Relaxed structures: Ba2LaNbO6

In Ba2LaNbO6, every La atom was replaced by Sc or Bi. Each began in the structure of Ba2LaNbO6, and the atoms and the lattice relaxed within its symmetry.

Ba2LaNbO6 (R-3), relaxed in HSE06 (our DFT code):
{"group": "R-3", "cell": {"a": 6.137, "c": 14.768}, "sites": [["Ba", "6c", 0, 0, 0.2529], ["La", "3a", 0, 0, 0], ["Nb", "3b", 0, 0, 0.5], ["O", "18f", 0.0343, 0.4563, 0.2444]]}

Ba2LaNbO6 (R-3), relaxed in PBEsol (our DFT code):
{"group": "R-3", "cell": {"a": 6.122, "c": 14.632}, "sites": [["Ba", "6c", 0, 0, 0.2534], ["La", "3a", 0, 0, 0], ["Nb", "3b", 0, 0, 0.5], ["O", "18f", 0.0342, 0.4514, 0.2453]]}

Ba2LaNbO6 (R-3), relaxed in LDA (VASP):
{"group": "R-3", "cell": {"a": 6.102, "c": 14.502}, "sites": [["Ba", "6c", 0, 0, 0.2536], ["La", "3a", 0, 0, 0], ["Nb", "3b", 0, 0, 0.5], ["O", "18f", 0.0332, 0.4467, 0.2462]]}

Ba2LaNbO6 (R-3), relaxed in GAM (VASP):
{"group": "R-3", "cell": {"a": 6.213, "c": 14.983}, "sites": [["Ba", "6c", 0, 0, 0.2526], ["La", "3a", 0, 0, 0], ["Nb", "3b", 0, 0, 0.5], ["O", "18f", 0.0338, 0.4567, 0.2442]]}

Ba2LaNbO6 (R-3), relaxed in optB88-vdW (SIESTA):
{"group": "R-3", "cell": {"a": 6.194, "c": 14.863}, "sites": [["Ba", "6c", 0, 0, 0.2525], ["La", "3a", 0, 0, 0], ["Nb", "3b", 0, 0, 0.5], ["O", "18f", 0.0326, 0.4561, 0.2447]]}

Ba2ScNbO6 (Fm-3m), relaxed in HSE06 (our DFT code):
{"group": "Fm-3m", "cell": {"a": 8.213}, "sites": [["Ba", "8c", 0.25, 0.25, 0.25], ["Nb", "4b", 0, 0, 0.5], ["O", "24e", 0, 0, 0.2577], ["Sc", "4a", 0, 0, 0]]}

Ba2ScNbO6 (Fm-3m), relaxed in GAM (VASP):
{"group": "Fm-3m", "cell": {"a": 8.333}, "sites": [["Ba", "8c", 0.25, 0.25, 0.25], ["Nb", "4b", 0, 0, 0.5], ["O", "24e", 0, 0, 0.258], ["Sc", "4a", 0, 0, 0]]}

Ba2ScNbO6 (Fm-3m), relaxed in optB88-vdW (SIESTA):
{"group": "Fm-3m", "cell": {"a": 8.284}, "sites": [["Ba", "8c", 0.25, 0.25, 0.25], ["Nb", "4b", 0, 0, 0.5], ["O", "24e", 0, 0, 0.2565], ["Sc", "4a", 0, 0, 0]]}

Ba2BiNbO6 (R-3), relaxed in HSE06 (our DFT code):
{"group": "R-3", "cell": {"a": 6.075, "c": 14.684}, "sites": [["Ba", "6c", 0, 0, 0.2513], ["Bi", "3a", 0, 0, 0], ["Nb", "3b", 0, 0, 0.5], ["O", "18f", 0.0301, 0.4611, 0.2445]]}

Ba2BiNbO6 (R-3), relaxed in PBEsol (our DFT code):
{"group": "R-3", "cell": {"a": 6.07, "c": 14.573}, "sites": [["Ba", "6c", 0, 0, 0.2518], ["Bi", "3a", 0, 0, 0], ["Nb", "3b", 0, 0, 0.5], ["O", "18f", 0.0309, 0.4548, 0.2451]]}

Ba2BiNbO6 (R-3), relaxed in LDA (VASP):
{"group": "R-3", "cell": {"a": 6.054, "c": 14.454}, "sites": [["Ba", "6c", 0, 0, 0.252], ["Bi", "3a", 0, 0, 0], ["Nb", "3b", 0, 0, 0.5], ["O", "18f", 0.0301, 0.4495, 0.246]]}

Ba2BiNbO6 (R-3), relaxed in GAM (VASP):
{"group": "R-3", "cell": {"a": 6.171, "c": 14.916}, "sites": [["Ba", "6c", 0, 0, 0.2516], ["Bi", "3a", 0, 0, 0], ["Nb", "3b", 0, 0, 0.5], ["O", "18f", 0.0313, 0.4594, 0.2443]]}

Ba2BiNbO6 (R-3), relaxed in optB88-vdW (SIESTA):
{"group": "R-3", "cell": {"a": 6.16, "c": 14.787}, "sites": [["Ba", "6c", 0, 0, 0.2516], ["Bi", "3a", 0, 0, 0], ["Nb", "3b", 0, 0, 0.5], ["O", "18f", 0.0314, 0.4573, 0.2448]]}
